Relaxed structures: amorphous Hf78Sc17Si5 oxide

A learned potential made each cell by melting and quenching, and DFT then relaxed it at 0 K.

A cell of the glass, with its volume free (Hf27O67Sc6Si2), relaxed in r2SCAN+rVV10:
102
Lattice="10.8617 0 0 0 10.8617 0 0 0 10.8617" pbc="T T T"
Sc 0.933 9.042 0.022
Hf 2.94 5.777 0.319
Hf 8.926 3.044 0.407
O 6.177 10.552 0.441
O 9.982 10.144 0.515
Hf 10.538 6.008 0.711
Hf 3.797 2.767 1.239
O 4.083 9.918 1.226
O 8.054 1.293 1.276
O 5.615 7.867 1.49
O 1.575 10.322 1.507
O 10.682 2.304 1.636
O 0.335 7.823 1.624
Hf 9.042 8.556 1.601
O 9.704 4.472 1.742
O 3.063 7.19 1.732
O 4.221 4.775 1.75
O 1.313 5.215 1.82
Si 5.728 9.606 1.798
O 5.46 1.932 1.883
Hf 10.801 0.368 2.06
O 7.503 3.53 2.076
O 8.781 6.691 2.178
Si 6.994 1.99 2.344
O 2.618 1.81 2.384
O 7.321 9.388 2.448
Hf 4.668 6.482 2.826
Hf 3.137 10.663 2.935
Hf 0.374 3.757 3.065
Sc 1.414 7.075 3.142
O 9.809 9.76 3.093
Hf 8.397 5.036 3.28
O 5.206 10.188 3.29
O 6.396 5.539 3.659
O 7.252 1.406 3.836
O 10.673 5.543 3.914
O 0.717 0.513 3.975
O 2.632 9.001 4.013
O 9.43 3.263 4.073
O 2.972 6.311 4.258
O 5.229 7.643 4.416
Sc 7.065 9.835 4.43
O 0.212 7.886 4.556
O 1.677 3.345 4.67
O 3.361 0.794 4.781
Hf 10.559 9.737 5.077
Hf 8.672 1.811 5.31
O 8.386 5.72 5.289
O 8.79 10.681 5.273
Hf 3.614 8.101 5.536
Hf 1.562 1.487 5.58
Hf 6.423 6.324 5.603
Sc 2.543 4.911 5.694
Hf 10.165 6.554 5.802
O 7.345 8.181 5.759
O 4.511 5.261 5.996
O 6.126 10.445 6.086
O 10.514 1.757 6.226
O 5.518 2.493 6.316
Hf 4.565 0.798 6.391
O 1.144 10.41 6.377
O 0.735 5.361 6.451
O 9.981 8.5 6.657
O 2.277 7.513 6.943
O 3.738 9.704 6.855
O 5.204 7.374 7.065
O 2.81 1.653 7.244
O 8.041 1.987 7.158
O 6.617 4.942 7.545
Hf 6.49 9.028 7.51
O 9.574 4.081 7.733
Hf 1.942 9.254 7.811
O 2.676 4.719 7.931
Hf 4.605 5.5 8.018
O 9.861 6.448 8.034
Hf 6.365 2.649 8.107
Sc 9.885 2.205 8.154
O 5.379 0.858 8.509
Hf 0.507 4.969 8.45
O 7.482 7.349 8.515
O 8.084 9.966 8.479
O 0.88 2.974 8.721
Hf 9.394 8.387 8.654
Hf 8.219 5.282 8.832
O 4.757 3.645 8.895
Hf 2.886 2.792 8.965
O 0.274 9.361 8.971
O 5.442 8.964 9.258
O 7.609 3.357 9.637
O 2.705 9.562 9.676
O 4.466 6.374 9.911
O 9.408 1.512 9.976
O 9.935 4.657 10.131
O 1.27 6.197 10.083
Hf 4.454 10.532 10.128
O 3.579 1.51 10.429
Hf 6.337 7.44 10.416
O 9.907 7.596 10.489
Sc 8.123 10.797 10.473
O 7.379 5.807 10.592
O 2.66 3.835 10.718
O 7.815 8.756 10.831

A cell of the glass, with its volume free (Hf27O65Sc6Si), relaxed in r2SCAN+rVV10:
99
Lattice="10.643 0 0 0 10.643 0 0 0 10.643" pbc="T T T"
Hf 2.873 2.18 0.043
O 3.828 6.232 0.047
Hf 6.721 2.148 0.213
O 4.607 3.476 0.266
O 1.539 7.812 0.331
Sc 9.932 7.185 0.408
O 7.47 3.982 0.609
O 3.011 0.191 0.654
O 5.4 0.672 0.665
O 4.149 8.655 0.749
Hf 9.939 1.053 1.233
Si 7.495 9.515 1.151
O 7.968 0.465 1.264
O 9.188 5.621 1.315
O 8.708 8.485 1.344
O 10.195 3.052 1.506
O 6.185 6.507 1.725
Hf 2.976 7.253 1.744
O 0.354 9.981 1.66
O 3.057 2.487 2.134
O 6.041 2.757 2.214
Hf 4.452 10.219 2.172
Hf 4.434 3.987 2.385
Hf 7.513 5.135 2.391
O 6.395 9.358 2.376
O 2.918 5.433 2.674
O 1.605 8.019 3.101
O 10.319 1.122 3.224
O 4.24 8.118 3.299
O 2.676 10.479 3.259
O 8.101 3.445 3.474
Hf 10.063 3.162 3.574
Sc 6.369 7.759 3.62
O 4.962 0.884 3.706
O 5.835 4.964 3.735
Hf 0.689 9.943 3.73
O 0.015 5.092 3.822
O 8.118 6.567 3.784
Hf 6.687 1.967 4.026
Hf 3.021 1.616 4.191
O 1.382 2.976 4.335
O 7.966 0.622 4.446
O 3.913 3.515 4.415
O 9.661 8.895 4.549
Hf 2.07 4.897 4.586
Hf 9.928 6.832 4.722
Hf 2.905 7.819 4.885
O 1.295 0.766 5.229
O 6.656 8.977 5.181
O 3.704 5.987 5.293
O 1.277 6.603 5.299
O 1.456 9.067 5.512
O 9.565 2.863 5.603
Hf 5.367 4.824 5.739
O 6.304 2.509 5.915
Hf 8.342 9.946 5.861
O 3.542 1.219 6.194
O 3.815 8.926 6.293
Hf 0.709 2.442 6.364
O 7.384 4.692 6.388
O 1.572 4.217 6.557
O 5.902 6.616 6.599
O 9.455 6.612 6.625
Hf 2.311 10.292 6.814
Sc 5.694 8.632 7.019
O 10.117 9.907 7.068
O 8.369 0.971 7.322
Hf 8.168 3.057 7.287
O 4.612 3.861 7.418
O 7.84 8.455 7.413
Hf 5.082 1.786 7.496
O 1.187 1.064 7.794
Hf 7.584 6.197 7.783
O 5.609 10.532 7.84
Hf 9.887 8.169 8.046
O 10.194 2.885 8.065
O 3.123 5.887 8.205
O 0.978 7.194 8.322
Hf 1.291 5.113 8.372
Hf 9.979 0.81 8.599
O 8.449 4.53 8.671
O 6.537 2.505 8.826
O 2.519 9.579 8.823
O 4.815 8.195 8.87
O 3.902 1.444 9.119
O 6.119 5.819 9.233
Sc 2.921 7.565 9.198
Hf 4.407 4.719 9.266
O 8.823 7.103 9.388
O 2.386 3.771 9.493
O 10.224 9.638 9.63
Sc 4.726 10.131 9.676
O 0.206 5.306 10.041
O 8.852 1.93 10.14
O 0.818 1.245 10.425
O 6.681 9.186 10.422
Hf 9.354 4.079 10.484
Sc 5.751 7.332 10.556
Hf 1.427 9.842 10.597

A cell of the glass, with its volume free (Hf27O67Sc6Si2), relaxed in r2SCAN+rVV10:
102
Lattice="10.7699 0 0 0 10.7699 0 0 0 10.7699" pbc="T T T"
O 10.013 6.085 0.065
Hf 5.633 6.413 0.113
O 6.695 3.018 0.184
O 8.37 0.117 0.421
Hf 4.722 2.541 0.441
O 1.168 8.483 0.369
Hf 2.119 4.332 0.672
O 4.28 4.757 0.653
Hf 10.01 1.603 0.904
O 9.286 3.584 0.91
Si 8.844 6.814 0.97
O 9.084 8.432 0.963
Hf 4.86 9.655 1.048
Sc 2.686 7.302 1.09
Hf 1.702 10.297 1.142
O 5.401 0.846 1.399
O 6.354 5.372 1.631
O 5.987 8.25 1.944
O 3.197 3.07 2.003
Hf 7.73 3.994 1.955
O 3.119 9.031 1.996
O 10.691 10.701 1.972
O 1.643 5.687 2.159
O 8.634 5.939 2.284
Sc 9.072 9.698 2.507
O 0.34 2.52 2.633
O 3.967 6.528 2.614
O 8.581 1.441 2.693
O 5.991 3.034 2.768
Hf 4.781 4.651 2.759
O 2.468 0.565 2.98
Sc 6.589 0.932 3.105
O 10.091 8.355 3.524
O 4.86 10.132 3.545
Hf 2.055 2.643 3.757
O 8.491 3.803 3.811
Hf 5.171 7.877 3.772
O 7.526 9.908 3.844
Si 3.522 0.077 4.146
Hf 2.226 5.888 4.097
O 6.04 5.976 4.105
Hf 9.715 2.177 4.298
O 3.443 4.328 4.283
O 0.973 4.244 4.671
O 3.349 7.526 4.695
O 3.793 1.621 4.801
O 6.585 1.222 5.02
Hf 7.596 5.13 5.028
O 0.842 1.604 5.054
Hf 10.2 7.894 5.344
O 2.972 10.055 5.445
O 5.908 8.433 5.648
O 9.036 0.679 5.721
O 1.111 6.606 5.718
Hf 7.305 10.114 5.842
O 6.521 3.702 5.883
O 9.311 5.991 5.854
O 9.468 3.237 6.038
O 0.718 9.201 6.057
Hf 5.247 2.023 6.246
O 8.591 8.56 6.297
Sc 1.356 0.274 6.408
Hf 2.519 8.167 6.493
Hf 0.184 4.606 6.577
O 6.866 6.021 6.79
O 5.621 0.265 7.121
O 3.639 6.416 7.097
Hf 5.425 7.425 7.385
O 1.889 3.888 7.526
Hf 9.2 1.663 7.552
O 4.629 3.492 7.58
O 4.095 8.911 7.725
Sc 8.562 6.862 7.796
O 0.235 0.845 7.929
O 2.811 0.962 7.879
Hf 6.475 4.286 7.89
O 7.255 2.404 8.011
O 10.447 3.274 8.164
O 10.522 5.83 8.255
O 1.644 8.139 8.255
Sc 3.361 4.882 8.388
O 8.153 10.736 8.441
O 6.949 8.082 8.474
Hf 4.286 10.647 8.738
Hf 1.429 2.224 8.926
O 8.073 5.038 8.865
O 5.343 5.706 8.989
O 9.565 8.222 8.995
O 5.165 1.579 9.511
Hf 0.537 7.322 9.551
Hf 7.176 1.254 9.837
O 9.104 2.119 9.772
Hf 9.67 4.274 9.772
Hf 8.045 9.141 9.909
O 3.082 3.111 9.962
O 6.068 10.006 10.087
O 2.142 5.928 10.162
O 0.656 3.449 10.495
O 0.946 0.985 10.64
O 3.362 10.541 10.589
O 7.545 6.995 10.691
O 4.292 7.844 10.723

A cell of the glass, with its volume free (Hf27O67Sc6Si2), relaxed in r2SCAN+rVV10:
102
Lattice="10.6158 0 0 0 10.6158 0 0 0 10.6158" pbc="T T T"
O 6.239 6.461 0.314
Hf 7.552 10.329 0.404
Hf 2.685 4.253 0.524
O 7.191 3.497 0.571
O 3.725 0.371 0.787
O 5.944 1.377 0.994
O 2.489 6.349 0.98
Hf 0.008 8.819 1.092
O 0.678 0.332 1.225
O 8.852 5.966 1.198
Hf 4.469 6.799 1.342
O 0.99 4.231 1.826
O 4.263 4.827 1.809
Hf 7.592 7.457 1.832
O 6.303 9.103 1.905
Si 4.582 1.31 1.979
Hf 0.879 2.19 1.964
O 3.198 2.453 2.024
O 8.254 0.717 2.075
O 8.985 8.97 2.235
Sc 2.595 10.062 2.23
Hf 7.351 2.523 2.327
Hf 9.823 4.998 2.648
O 3.68 8.151 2.655
O 1.212 8.832 2.69
O 9.706 2.764 2.789
O 5.911 6.811 2.907
O 0.167 6.693 3.035
O 4.385 0.078 3.127
O 5.407 2.38 3.123
O 7.808 4.315 3.285
O 1.562 0.929 3.465
Hf 3.869 3.854 3.546
Hf 2.01 7.211 3.645
O 8.297 6.816 3.653
Hf 5.387 8.905 3.731
O 2.473 5.221 4.003
Hf 8.715 10.395 3.972
O 7.596 1.764 4.313
O 7.084 9.584 4.55
Hf 6.804 5.736 4.641
O 10.044 4.896 4.736
O 5.286 4.362 4.778
O 10.118 9.08 4.839
Si 1.82 1.594 4.919
O 3.227 2.453 4.958
O 0.762 2.839 5.02
Hf 9.187 2.924 5.022
Hf 9.696 7.092 5.133
O 5.427 7.383 5.25
O 2.891 8.546 5.179
O 1.098 6.922 5.445
O 9.534 0.889 5.559
Hf 5.986 2.396 5.593
O 7.513 3.979 5.84
Hf 1.382 4.753 5.874
O 1.867 0.471 6.071
O 4.977 0.691 6.099
O 8.048 6.38 6.111
Hf 1.069 9.055 6.45
O 3.092 5.667 6.56
Hf 3.964 7.517 6.654
O 7.201 1.574 6.999
O 9.484 3.01 7.048
O 10.11 7.809 7.07
Sc 3.462 1.53 7.228
O 4.882 3.124 7.213
O 0.062 5.18 7.258
O 2.182 3.341 7.392
Hf 8.535 4.883 7.484
Hf 9.06 0.969 7.615
Sc 6.17 10.557 7.654
O 2.301 8.16 7.847
O 4.947 8.887 7.815
O 8.005 9.677 7.843
O 0.05 10.072 7.992
Hf 3.856 4.57 8.104
O 4.977 6.29 8.15
O 6.998 4.105 8.644
O 2.513 0.406 8.662
Sc 0.462 3.665 8.707
O 7.91 6.694 8.655
O 4.875 1.046 8.806
Hf 9.291 8.394 8.777
O 10.244 1.813 9.006
Hf 6.129 7.678 9.243
O 9.483 4.558 9.385
O 2.172 5.122 9.357
O 7.62 1.128 9.52
Hf 6.15 2.561 9.6
Sc 2.007 7.235 9.734
Hf 3.884 9.93 9.697
Hf 0.852 0.494 9.754
O 4.312 3.653 9.938
O 5.944 9.665 9.878
O 0.05 7.525 10.124
O 4.137 7.858 10.198
Sc 7.855 5.14 10.284
O 9.637 10.003 10.285
O 7.892 8.329 10.491
O 1.451 2.551 10.561
O 1.945 9.235 10.587

A cell of the glass, with its volume free (Hf27O67Sc6Si2), relaxed in r2SCAN+rVV10:
102
Lattice="10.8285 0 0 0 10.8285 0 0 0 10.8285" pbc="T T T"
O 6.018 7.017 0.161
O 8.187 4.822 0.299
O 0.127 1.976 0.681
O 0.46 7.285 0.724
Hf 1.882 8.905 0.71
O 6.32 0.96 0.983
O 8.551 2.444 0.982
O 5.104 4.708 1.032
Sc 4.219 6.568 1.099
O 5.394 9.469 1.333
O 9.364 10.256 1.338
O 10.342 4.617 1.414
O 2.705 0.095 1.473
O 2.432 5.393 1.641
O 3.105 2.932 1.749
Hf 4.515 1.336 1.766
Hf 7.34 10.127 1.782
O 3.236 8.085 2.105
Hf 9.875 1.223 2.155
Sc 8.634 4.014 2.264
Sc 0.501 6.03 2.331
Si 2.585 4.154 2.713
O 0.954 9.266 2.684
O 8.085 0.612 3.11
O 5.383 6.751 3.098
Hf 4.822 8.699 3.144
O 5.381 2.633 3.197
O 6.953 8.832 3.331
O 4.455 0.081 3.418
O 0.582 1.04 3.413
O 1.142 3.966 3.415
O 7.428 5.09 3.356
O 9.488 7.192 3.359
Hf 2.236 10.669 3.582
O 9.455 2.641 3.736
O 3.56 4.628 3.903
Hf 5.514 4.651 4.029
Hf 7.569 7.027 4.014
O 1.166 6.816 4.145
Hf 10.792 8.568 4.281
O 2.736 1.717 4.415
O 3.31 8.977 4.562
Hf 4.771 1.672 4.949
Hf 0.832 2.543 4.907
Hf 8.511 1.03 5.019
O 9.337 9.765 5.026
O 6.476 0.636 5.29
O 1.209 10.096 5.285
O 6.142 6.032 5.422
O 5.474 3.422 5.74
O 8.131 7.484 5.925
Hf 1.352 6.282 6.033
O 10.362 1.36 6.055
Si 3.65 8.588 6.088
O 5.291 8.788 6.121
O 0.816 4.367 6.156
O 0.002 7.757 6.319
O 8.195 2.642 6.4
O 3.288 6.994 6.411
O 4.268 0.657 6.673
O 1.77 2.091 6.764
O 8.223 0.032 6.931
Hf 9.163 8.964 6.994
Hf 6.439 7.092 7.09
Hf 6.2 10.518 7.146
Hf 1.381 0.094 7.158
O 2.8 9.251 7.295
Sc 6.764 3.522 7.444
Hf 9.244 1.606 7.878
O 7.28 8.837 7.914
O 10.475 10.348 8.045
O 6.288 1.627 8.082
Hf 1.408 3.687 8.143
O 1.61 5.987 8.146
O 6.847 5.495 8.241
O 3.424 3.381 8.452
O 5.102 7.65 8.503
Hf 4.189 1.473 8.567
Hf 3.131 7.345 8.733
O 0.052 2.299 8.798
O 2.392 0.593 8.866
O 8.375 3.099 9.047
O 9.575 8.06 9.014
O 5.237 10.461 9.006
O 10.471 4.902 9.121
O 1.488 8.199 9.487
O 8.579 0.613 9.581
Hf 0.117 6.767 9.603
O 5.71 3.444 9.719
O 3.636 5.814 9.969
Hf 9.568 9.846 10.15
Sc 7.135 1.95 10.231
O 1.649 3.565 10.24
Hf 5.698 8.852 10.15
Hf 6.521 5.233 10.308
Hf 9.992 3.508 10.486
O 3.667 8.403 10.502
O 3.928 1.74 10.612
Hf 3.629 3.88 10.587
Sc 1.764 1.226 10.723
O 0.651 10.299 10.73
O 7.626 9.244 10.759

A cell of the glass, with its volume free (Hf27O65Sc6Si), relaxed in r2SCAN+rVV10:
99
Lattice="10.7399 0 0 0 10.7399 0 0 0 10.7399" pbc="T T T"
Hf 3.194 5.731 0.036
O 6.966 2.831 0.19
Hf 3.886 9.241 0.151
O 10.19 8.879 0.27
Hf 3.176 2.358 0.371
O 10.288 3.729 0.433
O 1.324 6.344 0.773
O 9.437 6.373 0.778
O 3.595 0.366 0.952
O 1.464 1.627 1.201
O 7.826 8.494 1.314
Hf 9.093 10.313 1.363
O 6.781 5.633 1.523
O 2.33 8.822 1.527
O 9.471 1.594 1.557
O 4.538 3.152 1.577
O 6.165 0.534 1.777
Hf 0.5 7.852 1.764
O 3.982 5.998 1.917
O 4.959 8.747 1.947
Hf 0.167 2.873 2.17
Hf 2.022 0.017 2.423
O 0.115 9.927 2.489
Hf 8.22 6.723 2.553
Hf 5.416 4.912 2.889
O 1.675 3.98 3.018
Hf 5.348 1.862 3.081
Hf 6.397 9.598 3.131
O 6.759 3.26 3.152
O 10.137 6.838 3.227
Sc 3.767 7.705 3.224
O 8.314 10.392 3.179
O 3.379 1.181 3.494
O 9.899 4.171 3.537
O 1.797 7.143 3.618
O 0.782 1.488 3.735
O 7.433 8.036 3.866
O 7.341 5.552 4.081
O 2.523 9.525 4.08
O 4.428 3.489 4.203
Hf 0.823 5.486 4.197
Sc 9.824 0.341 4.416
O 5.709 0.382 4.372
O 4.913 6.139 4.442
Hf 8.235 3.728 4.509
Hf 2.389 2.77 4.598
O 5.033 8.718 4.605
O 8.374 1.802 4.834
O 2.619 4.841 5.211
O 10.331 9.214 5.187
Hf 3.926 10.452 5.277
Sc 6.465 7.258 5.439
Sc 1.327 8.362 5.415
O 3.23 1.52 6.003
O 0.924 3.327 5.953
Hf 4.632 4.646 5.995
O 0.735 6.393 6.042
O 10.128 0.898 6.374
O 5.855 2.989 6.428
O 8.606 3.967 6.488
O 8.409 7.22 6.511
O 7.859 10.304 6.527
O 2.56 9.484 6.645
Sc 8.15 1.662 6.872
O 6.277 5.604 6.942
Hf 9.332 8.961 6.956
O 3.71 6.196 7.119
O 4.881 10.709 7.06
Hf 1.868 5.089 7.252
O 5.814 8.187 7.277
O 3.437 3.66 7.411
Hf 0.408 2.138 7.517
Hf 4.618 1.942 7.555
Hf 8.265 5.534 7.717
O 0.397 9.098 7.827
Hf 6.489 9.918 8.015
Si 1.807 9.893 8.075
O 1.664 0.788 8.228
O 6.633 1.261 8.4
O 0.46 4.049 8.412
Hf 5.119 6.706 8.434
O 9.431 1.909 8.559
O 8.261 9.057 8.743
O 9.732 6.548 8.871
O 1.908 6.031 9.077
O 8.331 4.258 9.347
O 7.07 6.553 9.338
O 2.62 9.459 9.378
O 4.416 1.889 9.61
O 4.848 4.978 9.704
O 5.602 9.875 9.898
Hf 0.189 5.33 10.049
O 4.178 7.406 10.078
Hf 8.627 7.736 10.211
Hf 8.864 2.467 10.376
O 8.1 0.47 10.53
Hf 6.124 1.023 10.547
Sc 6.675 4.774 10.46
O 2.196 3.98 10.65
